Relaxed point defects in Gd2Te3 (P-4m2)

Each is one defect in a periodic cell, named by the atoms that it adds and removes. Nearby atoms may have rearranged, and its site needn't be the most stable one. Unless it was free, the lattice is the bulk crystal's, which may come from another functional.

One interstitial H atom (Gd16HTe24), relaxed in r2SCAN with the lattice free:
41
Lattice="-8.5339 -8.6164 0 8.5338 -8.6164 0 8.5339 0 8.8349" pbc="T T T"
H 2.129 -6.472 1.34
Gd 0.206 -6.472 2.221
Gd 4.051 -6.472 2.221
Gd 4.295 -15.089 2.309
Gd -0.023 -10.809 2.3
Gd 4.281 -10.808 2.3
Gd 8.511 -10.753 2.3
Gd 8.496 -6.472 2.309
Gd 4.281 -2.136 2.3
Te 2.129 -12.963 3.234
Te 6.435 -12.948 3.214
Te -2.098 -8.613 3.214
Te 6.357 -8.613 3.214
Te 10.662 -8.597 3.234
Te 6.356 -4.331 3.214
Te 2.128 -8.764 3.277
Te 2.129 -4.18 3.277
Te 4.268 -15.088 5.608
Te -0.009 -10.791 5.593
Te 4.267 -10.792 5.593
Te 8.525 -10.768 5.593
Te 0.024 -6.472 5.562
Te 4.234 -6.472 5.562
Te 8.524 -6.473 5.608
Te 4.267 -2.153 5.593
Gd 2.129 -12.933 6.531
Gd 6.415 -12.937 6.503
Gd -2.119 -8.624 6.502
Gd 2.129 -8.628 6.534
Gd 6.377 -8.624 6.503
Gd 10.663 -8.627 6.531
Gd 2.129 -4.316 6.534
Gd 6.377 -4.32 6.502
Te 8.532 -17.222 8.827
Te 8.532 -12.954 8.827
Te 4.283 -12.869 8.806
Te 8.508 -8.691 8.806
Te 12.818 -8.691 8.806
Te 4.259 -8.606 8.827
Te 4.259 -4.338 8.827
Te 8.507 -4.253 8.806
